Relaxed structures: amorphous Si90B10 oxynitride with 20% N

A learned potential made each cell by melting and quenching, and DFT then relaxed it at 0 K.

A cell of the glass, with its volume free (B3N13O51Si33), relaxed in r2SCAN+rVV10:
100
Lattice="11.4852 0 0 0 11.4852 0 0 0 11.4852" pbc="T T T"
O 10.718 0.62 0.175
Si 2.389 7.087 0.337
Si 4.738 1.831 0.393
B 11.443 8.286 0.375
Si 2.484 3.993 0.627
O 2.856 5.564 0.576
O 0.181 9.611 0.63
O 8.395 3.128 0.698
Si 4.98 8.469 0.721
O 9.156 10.092 0.671
O 3.823 3.111 0.795
O 0.883 7.37 0.823
O 3.453 8.045 1.104
Si 10.58 10.762 1.054
O 5.255 9.988 1.166
Si 8.843 4.538 1.337
Si 6.158 5.856 1.527
O 5.941 7.443 1.568
N 5.088 0.94 1.786
O 1.399 3.785 1.804
O 10.311 4.547 1.956
B 5.415 11.011 2.044
N 7.561 5.12 2.29
O 5.155 4.994 2.497
O 10.777 11.16 2.555
Si 0.07 3.756 2.72
O 11.102 2.263 2.981
Si 5.606 1.276 3.404
O 6.408 2.7 3.426
Si 6.398 4.311 3.36
N 5.911 10.99 3.427
Si 10.916 0.814 3.727
O 3.249 10.523 3.983
O 0.387 4.554 4.104
O 0.919 9.264 4.246
O 0.96 0.437 4.307
O 11.051 6.963 4.605
Si 4.692 10.92 4.647
N 9.605 0.773 4.716
Si 1.786 10.591 4.68
O 4.682 1.125 4.771
O 8.012 6.941 4.79
O 6.317 4.921 4.855
N 9.744 9.31 4.967
Si 11.25 8.502 5.081
Si 11.404 5.534 5.281
Si 8.446 8.381 5.387
O 7.095 9.241 5.454
Si 6.884 6.154 5.705
Si 9.637 10.996 5.728
N 4.79 10.042 6.141
O 10.213 4.87 6.248
O 5.787 7.245 6.292
N 2.066 10.417 6.389
O 0.833 5.803 6.646
Si 5.973 8.888 6.578
O 11 11.002 6.627
O 0.198 8.5 6.681
O 8.474 10.8 6.898
O 7.732 5.571 6.96
O 8.698 8.02 7.112
Si 0.607 9.994 7.182
Si 3.499 10.207 7.251
Si 11.097 5.207 7.616
Si 8.473 6.579 7.98
O 3.561 8.803 8.143
Si 8.298 9.712 8.062
N 6.633 9.151 8.204
O 3.705 11.409 8.339
O 0.316 4.064 8.507
N 9.965 6.075 8.694
O 0.787 10.235 8.768
O 10.864 0.685 9.087
B 0.568 0.034 9.237
N 7.348 6.693 9.288
N 9.256 9.714 9.342
Si 6.547 8.229 9.687
Si 3.107 0.033 9.847
O 1.611 0.678 9.836
O 7.566 3.91 9.779
Si 3.501 8.612 9.758
Si 0.364 3.912 10.115
O 8.55 1.45 10.213
O 2.458 7.456 10.221
Si 10.175 1.381 10.363
Si 7.365 5.397 10.359
Si 10.204 6.31 10.43
O 3.055 10.016 10.445
O 10.673 2.915 10.543
N 5.033 8.232 10.46
O 1.814 3.554 10.689
O 4.004 0.962 10.761
Si 7.635 2.63 10.823
O 11.453 5.363 10.766
Si 9.027 9.123 10.851
O 7.464 8.636 10.979
N 10.244 7.84 11.144
O 6.129 2.272 11.17
O 8.84 5.545 11.326
O 6.174 5.437 11.434

A cell of the glass, with its volume free (B4N12O50Si31), relaxed in r2SCAN+rVV10:
97
Lattice="11.2166 0 0 0 11.2166 0 0 0 11.2166" pbc="T T T"
O 7.531 8.112 0.02
Si 1.362 1.945 0.124
O 9.005 4.484 0.346
N 4.827 6.743 0.287
N 2.445 4.948 0.448
Si 10.659 11.005 0.391
O 0.264 3.11 0.594
Si 3.53 3.643 0.92
Si 7.645 3.98 1.021
O 0.541 7.092 1.038
O 5.449 9.282 1.024
N 2.623 2.206 1.304
O 6.928 5.316 1.584
Si 5.396 5.821 1.717
O 4.51 4.459 1.937
O 7.936 2.759 2.015
O 10.54 10.891 1.959
Si 1.02 6.977 2.568
Si 5.622 9.673 2.552
O 6.169 11.188 2.627
O 2.526 7.587 2.735
Si 2.542 1.822 2.975
O 1.033 5.453 3.116
O 5.438 6.692 3.083
O 4.134 9.635 3.195
O 1.162 1 3.258
Si 10.856 0.426 3.373
O 0.017 7.979 3.368
O 6.644 8.702 3.354
Si 8.457 2.543 3.538
O 9.654 1.447 3.595
N 4.113 1.452 3.693
B 6.323 7.467 3.833
Si 5.716 0.808 3.936
N 2.65 3.264 3.928
O 9.179 3.965 3.891
Si 3.119 8.6 3.869
N 6.969 1.97 4.33
B 3.858 2.676 4.449
Si 1.622 4.544 4.362
O 1.882 9.392 4.541
O 10.754 10.462 4.455
Si 0.297 9.049 4.563
O 6.687 4.527 4.885
O 6.842 7.079 5.033
O 3.89 7.805 5.042
O 0.366 3.825 5.059
O 5.737 10.943 5.173
Si 10.009 4.181 5.313
O 2.455 5.584 5.292
O 4.703 3.064 5.429
Si 6.321 3.067 5.425
O 10.128 5.811 5.654
Si 6.474 5.76 5.906
O 11.047 8.352 5.911
Si 3.539 6.55 6
N 9.231 3.166 6.353
O 4.922 5.818 6.358
B 5.728 10.885 6.529
Si 10.428 7.061 6.623
O 6.627 2.859 7.107
N 7.503 5.289 7.2
O 6.195 9.78 7.181
O 5.237 0.683 7.261
O 2.858 7.134 7.348
O 9.059 7.514 7.336
Si 8.219 3.74 7.465
O 0.238 6.771 7.84
Si 5.234 2.094 8.005
N 3.799 2.812 7.981
O 1.811 4.804 8.111
Si 7.966 6.609 8.094
O 6.587 7.426 8.137
Si 1.745 6.432 8.284
Si 6.559 8.993 8.513
Si 2.977 3.894 8.802
O 8.853 3.746 8.994
O 8.066 9.336 9.072
O 5.962 1.943 9.448
O 3.847 5.164 9.485
O 8.533 6.199 9.555
O 5.486 8.965 9.741
N 1.916 7.004 9.937
O 1.812 3.105 10.006
Si 9.361 4.886 10.057
N 11.031 5.347 10.281
O 10.254 8.006 10.343
Si 8.807 8.819 10.431
B 5.707 2.769 10.504
Si 3.306 6.14 10.691
Si 0.291 6.986 10.662
N 0.677 0.522 10.902
O 4.439 3.006 10.943
Si 0.967 4.319 10.978
O 9.398 10.238 11.028
O 6.755 3.383 11.06
Si 5.841 8.196 11.138

A cell of the glass, with its volume free (B3N13O51Si33), relaxed in r2SCAN+rVV10:
100
Lattice="11.1633 0 0 0 11.1633 0 0 0 11.1633" pbc="T T T"
O 6.737 9.427 0.218
N 8.958 2.354 0.339
Si 5.06 2.58 0.314
N 9.62 7.497 0.252
Si 2.24 1.599 0.603
N 0.833 2.469 0.709
Si 3.07 8.975 0.843
Si 10.428 2.451 0.904
Si 1.699 6.706 0.953
O 4.382 9.853 1.102
N 9.583 5.322 1.367
N 3.232 7.318 1.44
Si 5.878 9.391 1.561
O 5.272 5.384 1.833
Si 9.983 6.962 1.829
O 1.922 9.544 1.878
N 4.964 2.748 2.037
O 2.788 1.199 2.106
O 5.777 7.867 2.078
O 7.359 3.825 2.191
N 0.538 7.224 2.171
Si 4.617 6.777 2.279
Si 8.854 4.289 2.475
O 9.968 2.997 2.62
Si 5.814 4.074 2.626
O 6.411 10.311 2.758
Si 3.925 1.855 3.05
O 8.963 7.417 3.022
Si 1.163 8.653 3.002
O 0.067 0.983 3.65
O 1.1 3.469 3.749
O 0.018 9.518 3.724
O 4.734 0.79 3.925
Si 10.963 2.55 3.905
O 8.837 5.004 3.933
O 4.262 6.546 3.859
O 3.322 2.843 4.202
O 5.661 4.349 4.229
O 2.243 8.337 4.217
Si 5.605 10.621 4.165
Si 8.357 6.534 4.272
B 3.437 8.839 4.441
B 2.164 3.363 4.635
O 6.774 6.624 4.607
N 4.58 9.384 4.612
Si 10.965 10.852 4.619
Si 5.353 5.839 4.848
O 9.417 10.89 5.046
O 6.759 10.947 5.247
O 10.251 2.797 5.306
O 9.096 7.029 5.565
O 1.963 3.754 5.916
O 0.865 11.009 5.86
Si 8.14 0.081 5.978
O 4.68 5.865 6.307
O 8.234 1.649 6.433
Si 9.646 2.37 6.764
O 10.583 8.556 6.81
Si 9.61 7.229 7.049
O 8.273 10.337 7.306
Si 0.905 0.54 7.366
O 10.594 6.011 7.438
O 10.64 1.303 7.475
Si 2.197 3.356 7.475
O 2.057 1.705 7.568
O 9.577 3.669 7.692
O 3.619 4.025 7.925
Si 4.461 5.45 7.889
O 8.288 7.258 8.026
O 1.795 7.781 8.013
Si 0.511 8.754 7.987
O 0.977 4.025 8.312
Si 10.663 4.687 8.36
N 0.989 10.362 8.45
N 6.059 5.418 8.481
O 3.705 6.515 8.854
Si 7.963 10.568 8.863
Si 7.083 6.721 9.001
O 10.828 8.087 9.209
O 6.411 10.221 9.175
O 8.32 0.864 9.361
O 7.451 3.192 9.399
Si 2.4 7.279 9.479
O 6.191 7.932 9.58
Si 6.621 4.492 9.804
O 8.801 9.523 9.757
O 10.213 5.051 9.865
B 6.414 9.184 10.069
Si 1.382 10.184 10.149
N 7.67 5.763 10.319
Si 7.779 1.963 10.411
Si 10.055 8.792 10.429
N 2.516 8.866 10.379
N 1.536 6.308 10.575
O 5.43 4.012 10.787
O 2.049 0.268 10.855
Si 9.248 5.838 10.901
O 3.551 2.242 11.01
O 11.136 9.875 10.984
O 6.3 1.583 11.074

A cell of the glass, with its volume free (B4N12O50Si31), relaxed in r2SCAN+rVV10:
97
Lattice="11.3318 0 0 0 11.3318 0 0 0 11.3318" pbc="T T T"
O 9.534 1.575 0.061
O 4.607 0.202 0.223
O 7.265 1.681 0.157
N 8.647 9.571 0.296
Si 11.017 2.018 0.586
Si 3.595 10.312 0.594
O 2.091 10.892 0.603
O 4.228 7.101 0.723
B 8.412 1.324 0.8
Si 10.112 8.858 0.929
N 8.627 5.34 0.957
Si 10.301 4.803 1.258
O 6.413 8.156 1.51
O 11.233 9.794 1.57
O 0.285 1.023 1.715
Si 7.771 9.009 1.659
N 10.477 3.209 1.804
Si 1.008 10.938 1.79
Si 4.826 8.029 1.914
N 3.94 9.498 2.087
N 8.555 1.029 2.248
O 10.944 5.984 2.161
N 9.199 8.154 2.22
Si 7.792 5.07 2.446
O 7.309 10.263 2.554
Si 9.212 2.526 2.824
O 7.922 3.498 2.768
O 6.262 5.426 2.812
B 7.916 0.03 3.094
Si 9.867 6.861 3.077
O 1.812 10.793 3.178
O 4.628 7.304 3.341
N 1.779 8.121 3.284
Si 2.757 9.467 3.408
O 8.732 5.835 3.567
B 0.715 7.748 3.875
Si 5.544 6.184 4.056
O 10.862 7.362 4.3
O 9.659 2.467 4.361
O 7.889 0.063 4.472
O 3.31 9.584 4.941
O 6.63 6.967 4.959
O 4.65 5.272 5.053
Si 10.786 2.486 5.464
O 0.001 0.977 5.572
O 2.846 7.07 5.688
Si 7.847 10.645 5.913
O 2.376 4.412 6.044
Si 3.447 5.614 6.11
O 7.485 9.066 6.105
Si 3.409 8.525 6.165
N 11.111 3.788 6.298
Si 6.462 7.823 6.322
O 4.982 8.44 6.523
O 9.335 10.811 6.476
Si 10.836 11.269 6.727
O 0.398 9.936 6.797
O 6.836 0.155 6.858
Si 1.193 4.009 7.118
O 2.621 8.906 7.537
O 6.575 6.724 7.557
N 3.899 5.804 7.753
O 1.64 2.708 8.024
O 10.887 0.816 8.087
Si 1.161 9.306 8.102
O 1.251 5.235 8.24
Si 6.819 0.461 8.433
Si 5.35 6.255 8.542
O 0.323 8 8.662
O 7.387 1.944 8.76
O 5.329 0.32 9.018
Si 2.679 5.484 8.975
O 9.252 8.796 9.086
O 1.274 10.538 9.176
O 7.739 10.798 9.292
Si 0.178 0.392 9.528
O 9.387 6.301 9.526
O 5.143 7.513 9.55
Si 2.083 2.586 9.584
O 5.45 4.966 9.567
Si 10.316 7.668 9.551
O 3.086 1.342 9.75
N 3.118 4.014 9.827
B 4.594 3.9 9.914
O 2.661 6.762 9.983
Si 8.925 10.068 10.036
O 7.997 3.999 10.075
Si 4.602 1.135 10.216
Si 7.048 2.678 10.174
O 10.336 10.865 10.241
N 5.314 2.72 10.306
N 0.641 1.879 10.432
Si 9.031 5.118 10.597
Si 3.891 7.652 10.568
O 3.617 9.232 10.71
O 10.605 4.66 10.982
O 10.749 7.889 11.122

A cell of the glass, with its volume free (B4N14O53Si34), relaxed in r2SCAN+rVV10:
105
Lattice="11.5698 0 0 0 11.5698 0 0 0 11.5698" pbc="T T T"
N 6.076 1.687 0.276
O 2.431 6.397 0.466
Si 4.483 2.154 0.625
O 2.328 9.126 0.665
O 10.044 11.358 0.701
O 3.499 0.904 0.805
O 10.954 2.356 0.751
Si 7.358 2.653 0.875
Si 3.963 6.694 0.909
O 4.906 5.396 1.091
Si 0.727 3.199 1.2
O 6.103 8.975 1.396
Si 10.056 1.209 1.459
O 8.564 1.823 1.517
B 2.583 10.026 1.631
O 6.852 3.79 1.93
O 1.678 11.035 1.86
O 1.597 2.143 2.014
O 4.373 3.054 1.97
Si 2.505 0.844 2.08
O 0.48 4.406 2.224
Si 5.336 4.353 2.258
O 4.105 7.504 2.297
O 3.774 10.043 2.303
Si 4.905 8.896 2.513
O 10.648 0.904 2.902
O 3.215 0.878 3.518
B 1.102 4.739 3.486
N 2.323 5.344 3.589
N 5.163 4.993 3.811
O 5.458 8.999 4.022
Si 11.003 0.604 4.424
Si 3.594 5.676 4.515
O 0.966 0.091 4.642
O 0.306 4.347 4.617
Si 2.378 0.908 4.897
O 9.883 11.067 4.883
O 3.817 7.224 5.04
O 10.862 1.992 5.234
O 1.944 2.41 5.302
Si 5.476 4.376 5.355
Si 4.839 8.398 5.418
Si 0.494 3.084 5.572
O 11.091 8.858 5.818
Si 9.768 9.8 5.842
O 8.354 9.068 5.931
O 3.438 0.454 5.989
O 4.05 4.837 5.957
N 6.74 3.779 6.059
O 6.066 7.863 6.327
O 4.139 9.543 6.304
B 7.773 3.057 6.603
O 8.179 6.484 6.611
O 7.684 1.675 6.811
Si 7.563 7.966 6.869
Si 4.221 11.013 6.956
N 9.011 3.751 7.09
O 5.792 11.419 7.073
Si 0.21 9.336 7.243
N 0.362 3.17 7.301
N 1.439 10.314 7.368
O 10.163 10.348 7.402
Si 8.892 5.393 7.549
Si 6.844 0.782 7.847
Si 10.338 2.948 7.807
O 10.418 5.927 7.8
O 9.979 1.402 7.953
B 1.415 2.483 8.129
O 11.546 8.2 8.339
O 3.641 11.26 8.447
O 1.345 1.172 8.458
Si 9.637 11.525 8.465
N 7.734 8.329 8.552
Si 2.004 11.234 8.6
O 2.403 3.246 8.666
N 7.945 11.264 8.661
O 6.134 1.802 8.915
Si 10.961 6.879 9.004
N 8.173 5.47 9.156
O 10.301 3.581 9.417
Si 7.613 9.796 9.515
Si 8.181 7.112 9.735
O 10.564 11.277 9.742
O 3.096 5.396 9.838
N 0.465 5.923 9.926
O 9.769 7.319 10.012
O 1.992 8.023 10.016
Si 2.836 3.798 10.117
O 1.776 10.706 10.135
Si 8.817 4.303 10.249
Si 5.999 2.545 10.329
O 6.222 9.652 10.362
Si 11.417 4.464 10.524
Si 2.024 6.461 10.451
N 4.293 3.033 10.691
O 8.789 9.699 10.663
N 7.578 3.321 10.813
Si 1.473 9.314 10.871
Si 10.228 10.356 11.036
N 1.269 3.673 11.148
O 7.282 7.36 11.065
O 11.44 9.301 11.231
O 9.978 4.764 11.34
O 4.67 7.6 11.294
Si 6.065 8.412 11.43

A cell of the glass, with its volume free (B4N12O50Si31), relaxed in r2SCAN+rVV10:
97
Lattice="11.2563 0 0 0 11.2563 0 0 0 11.2563" pbc="T T T"
O 6.006 7.635 0.164
Si 10.598 0.563 0.629
Si 2.304 0.791 0.78
O 6.074 11.117 0.824
O 2.72 2.352 0.97
Si 3.593 3.709 1.038
Si 4.715 10.213 1.007
N 10.676 4.061 1.069
O 9.415 1.314 1.406
O 5.216 3.68 1.446
O 3.485 11.15 1.461
N 0.793 0.357 1.553
Si 5.871 7.703 1.766
O 4.922 9.009 2.06
B 8.434 1.926 2.17
O 5.236 6.35 2.304
O 3.288 4.661 2.365
O 7.324 7.991 2.416
O 8.521 3.27 2.456
Si 10.038 3.927 2.6
Si 4.934 4.79 2.659
O 7.488 1.185 2.807
B 0.848 0.306 2.986
O 10.053 5.316 3.455
O 2.038 0.728 3.578
O 10.734 2.837 3.642
N 10.979 0.084 3.821
Si 7.738 8.282 3.943
O 5.873 4.629 3.972
O 8.82 9.485 3.991
O 4.017 2.566 4.109
Si 7.374 1.097 4.434
Si 3.083 1.447 4.523
Si 10.473 1.568 4.596
O 8.373 6.99 4.609
Si 9.769 10.552 4.719
O 6.295 11.187 4.741
Si 9.296 5.714 4.834
O 6.408 8.6 4.81
N 8.961 0.821 5.026
O 6.781 2.413 5.121
Si 6.782 4.001 5.155
O 8.344 4.456 5.175
O 3.523 5.258 5.55
Si 5.939 9.898 5.641
O 0.153 1.739 5.91
O 4.336 9.796 5.886
O 3.069 0.799 5.989
O 10.29 6.121 6.044
O 10.399 9.957 6.083
O 1.59 3.742 6.624
N 6.12 4.58 6.629
Si 4.749 5.499 6.603
Si 2.392 5.1 6.739
O 1.739 9.874 6.714
Si 3.186 10.592 6.693
O 1.45 6.382 6.84
O 6.809 10.038 6.997
Si 0.465 2.706 7.145
O 4.751 7.107 7.077
Si 11.174 6.65 7.293
Si 0.21 9.727 7.281
O 10.356 3.459 7.546
O 11.152 8.193 7.7
N 3.593 5.254 8.019
O 8.301 5.195 8.095
Si 6.86 4.374 8.227
B 4.051 6.735 8.211
O 3.701 10.766 8.206
O 1.182 1.903 8.345
O 7.463 2.826 8.319
Si 7.144 9.757 8.545
Si 9.703 4.561 8.563
O 10.789 5.771 8.618
N 11.248 10.727 8.666
O 8.749 9.598 8.782
O 6.283 8.486 9.006
O 9.094 0.969 9.117
Si 0.885 0.753 9.442
Si 9.699 10.741 9.433
N 5.894 4.747 9.477
O 6.751 11.001 9.478
Si 8.307 2.296 9.589
N 4.121 6.982 9.585
Si 4.353 5.177 9.714
Si 3.756 11.038 9.787
N 9.404 3.629 10.015
O 4.733 1.059 10.18
Si 5.172 8.207 10.158
N 2.24 0.303 10.364
O 11.21 1.424 10.618
N 4.353 9.654 10.649
Si 6.24 0.683 10.686
O 7.304 1.897 10.821
O 3.433 4.481 10.853
O 9.907 10.567 11.06
B 10.062 3.849 11.212
